Relaxed structures from a DFT study of Hf on Ta's site at the 1/2⟨111⟩ edge dislocation in Ta (Im-3m)

They can include metastable forms and reference structures, such as a clean host or a free molecule. Learned potentials proposed many of the starting structures, and made any amorphous part.

The defect in the perfect supercell (HfTa215), relaxed in PBEsol with the first 40 atoms held:
216
Lattice="22.7373 0 0 11.3687 20.8855 4.0194 0 0 8.0389" pbc="T T T"
Ta 14.211 0 0
Ta 15.158 0 2.68
Ta 15.158 9.283 2.68
Ta 9.474 13.924 2.68
Ta 12.316 13.924 2.68
Ta 15.158 13.924 2.68
Ta 18 13.924 2.68
Ta 14.211 2.321 4.019
Ta 14.211 6.962 4.019
Ta 14.211 11.603 4.019
Ta 22.737 16.244 4.019
Ta 25.58 16.244 4.019
Ta 28.422 16.244 4.019
Ta 13.263 0 5.359
Ta 13.263 9.283 5.359
Ta 10.421 13.924 5.359
Ta 13.263 13.924 5.359
Ta 16.106 13.924 5.359
Ta 18.948 13.924 5.359
Ta 24.632 18.565 5.359
Ta 27.474 18.565 5.359
Ta 12.316 11.603 6.699
Ta 15.158 11.603 6.699
Ta 20.843 16.244 6.699
Ta 23.685 16.244 6.699
Ta 26.527 16.244 6.699
Ta 29.369 16.244 6.699
Ta 14.211 9.283 8.039
Ta 11.369 13.924 8.039
Ta 14.211 13.924 8.039
Ta 17.053 13.924 8.039
Ta 25.58 18.565 8.039
Ta 13.263 11.603 9.379
Ta 16.106 11.603 9.379
Ta 21.79 16.244 9.379
Ta 24.632 16.244 9.379
Ta 27.474 16.244 9.379
Ta 30.316 16.244 9.379
Ta 23.685 18.565 10.719
Ta 26.527 18.565 10.719
Ta 8.53 -0.002 0
Ta 11.37 -0.001 0
Ta 17.052 -0.001 0
Ta 4.736 2.322 1.336
Ta 7.581 2.318 1.343
Ta 10.423 2.319 1.341
Ta 13.264 2.32 1.34
Ta 16.103 2.321 1.339
Ta 18.943 2.317 1.34
Ta 21.781 2.316 1.341
Ta 7.581 6.963 1.342
Ta 10.423 6.963 1.341
Ta 13.264 6.963 1.34
Ta 18.943 6.965 1.34
Ta 21.782 6.967 1.341
Ta 1.879 2.275 1.361
Ta 24.616 7.006 1.36
Ta 9.475 -0.001 2.679
Ta 12.316 -0.001 2.679
Ta 17.998 -0.002 2.68
Ta 20.839 -0.001 2.68
Ta 3.806 4.64 2.726
Ta 6.641 4.641 2.683
Ta 9.477 4.641 2.684
Ta 12.317 4.641 2.679
Ta 15.157 4.641 2.68
Ta 17.997 4.641 2.678
Ta 20.835 4.641 2.68
Ta 23.683 4.642 2.662
Ta 6.635 9.284 2.679
Ta 9.475 9.283 2.679
Ta 12.316 9.283 2.679
Ta 17.998 9.285 2.68
Ta 20.838 9.284 2.681
Ta 23.679 9.296 2.683
Ta 26.527 9.285 2.678
Ta 20.842 13.924 2.68
Ta 23.684 13.925 2.68
Ta 26.527 13.926 2.679
Ta 2.842 2.312 4.019
Ta 5.688 2.318 4.019
Ta 8.531 2.319 4.02
Ta 11.371 2.32 4.02
Ta 17.05 2.32 4.019
Ta 19.89 2.319 4.019
Ta 22.734 2.318 4.019
Ta 5.687 6.964 4.019
Ta 8.531 6.963 4.02
Ta 11.372 6.963 4.02
Ta 17.05 6.963 4.019
Ta 19.89 6.964 4.018
Ta 22.734 6.965 4.02
Ta 25.579 6.97 4.019
Ta 8.528 11.604 4.019
Ta 11.37 11.604 4.019
Ta 17.052 11.604 4.019
Ta 19.894 11.605 4.02
Ta 22.736 11.604 4.021
Ta 25.579 11.607 4.019
Ta 28.421 11.604 4.018
Ta 11.368 16.243 4.02
Ta 14.211 16.242 4.019
Ta 17.054 16.243 4.019
Ta 19.895 16.244 4.02
Ta 31.264 16.244 4.019
Ta 11.366 20.882 4.019
Ta 14.211 20.874 4.019
Ta 17.056 20.882 4.021
Ta 31.261 20.883 4.019
Ta 24.615 4.642 5.312
Ta 7.584 -0.002 5.358
Ta 10.423 -0.002 5.359
Ta 16.105 -0.001 5.36
Ta 18.946 -0.001 5.36
Ta 4.739 4.64 5.376
Ta 7.586 4.641 5.359
Ta 10.424 4.641 5.36
Ta 13.264 4.642 5.358
Ta 16.104 4.641 5.359
Ta 18.945 4.641 5.354
Ta 21.781 4.642 5.355
Ta 7.583 9.284 5.359
Ta 10.423 9.284 5.359
Ta 16.105 9.284 5.359
Ta 18.947 9.283 5.36
Ta 21.786 9.286 5.359
Ta 24.631 9.285 5.361
Ta 27.479 9.296 5.355
Ta 7.579 13.924 5.359
Ta 21.789 13.925 5.36
Ta 24.632 13.926 5.359
Ta 27.475 13.925 5.358
Ta 10.419 18.563 5.359
Ta 13.263 18.558 5.358
Ta 16.107 18.56 5.359
Ta 18.948 18.565 5.359
Ta 21.791 18.564 5.359
Ta 30.314 18.563 5.36
Ta 3.805 2.276 6.678
Ta 6.639 2.316 6.697
Ta 9.479 2.317 6.698
Ta 12.318 2.32 6.7
Ta 15.158 2.32 6.698
Ta 17.999 2.32 6.698
Ta 20.84 2.32 6.696
Ta 23.686 2.323 6.702
Ta 6.64 6.967 6.698
Ta 9.478 6.965 6.698
Ta 12.318 6.962 6.699
Ta 15.157 6.963 6.698
Ta 17.998 6.963 6.698
Ta 20.841 6.964 6.696
Ta 23.686 6.96 6.702
Ta 26.542 7.007 6.677
Ta 6.634 11.605 6.699
Ta 9.476 11.605 6.699
Ta 18 11.604 6.699
Ta 20.842 11.603 6.699
Ta 23.684 11.608 6.699
Ta 26.527 11.61 6.7
Ta 9.473 16.244 6.699
Ta 12.316 16.243 6.7
Ta 15.159 16.242 6.699
Ta 18.002 16.243 6.699
Ta 12.311 20.872 6.702
Ta 15.16 20.882 6.697
Ta 18.004 20.883 6.7
Hf 2.842 4.641 8.038
Ta 5.735 4.64 8.043
Ta 8.54 4.641 8.04
Ta 11.371 4.641 8.039
Ta 14.211 4.641 8.039
Ta 17.05 4.641 8.038
Ta 19.881 4.641 8.037
Ta 22.686 4.642 8.035
Ta 5.687 9.286 8.039
Ta 8.529 9.285 8.039
Ta 11.37 9.284 8.039
Ta 17.052 9.284 8.038
Ta 19.892 9.285 8.039
Ta 22.734 9.286 8.037
Ta 25.579 9.293 8.039
Ta 8.527 13.924 8.039
Ta 19.895 13.924 8.039
Ta 22.736 13.925 8.039
Ta 25.579 13.926 8.039
Ta 28.422 13.925 8.038
Ta 11.369 18.564 8.04
Ta 14.211 18.561 8.039
Ta 17.054 18.564 8.038
Ta 19.897 18.563 8.039
Ta 22.738 18.564 8.039
Ta 28.42 18.564 8.039
Ta 31.262 18.564 8.04
Ta 4.735 6.959 9.375
Ta 16.103 6.962 9.378
Ta 7.579 11.603 9.378
Ta 10.422 11.603 9.379
Ta 18.946 11.605 9.379
Ta 21.788 11.605 9.378
Ta 24.632 11.61 9.377
Ta 27.475 11.607 9.378
Ta 10.42 16.243 9.379
Ta 13.263 16.242 9.379
Ta 16.106 16.243 9.378
Ta 18.948 16.244 9.378
Ta 13.263 20.882 9.38
Ta 16.111 20.872 9.375
Ta 33.155 20.883 9.379
Ta 29.37 13.924 10.718
Ta 12.315 18.561 10.719
Ta 15.158 18.558 10.72
Ta 18.003 18.563 10.719
Ta 20.844 18.563 10.719
Ta 29.369 18.564 10.718
Ta 32.211 18.564 10.719
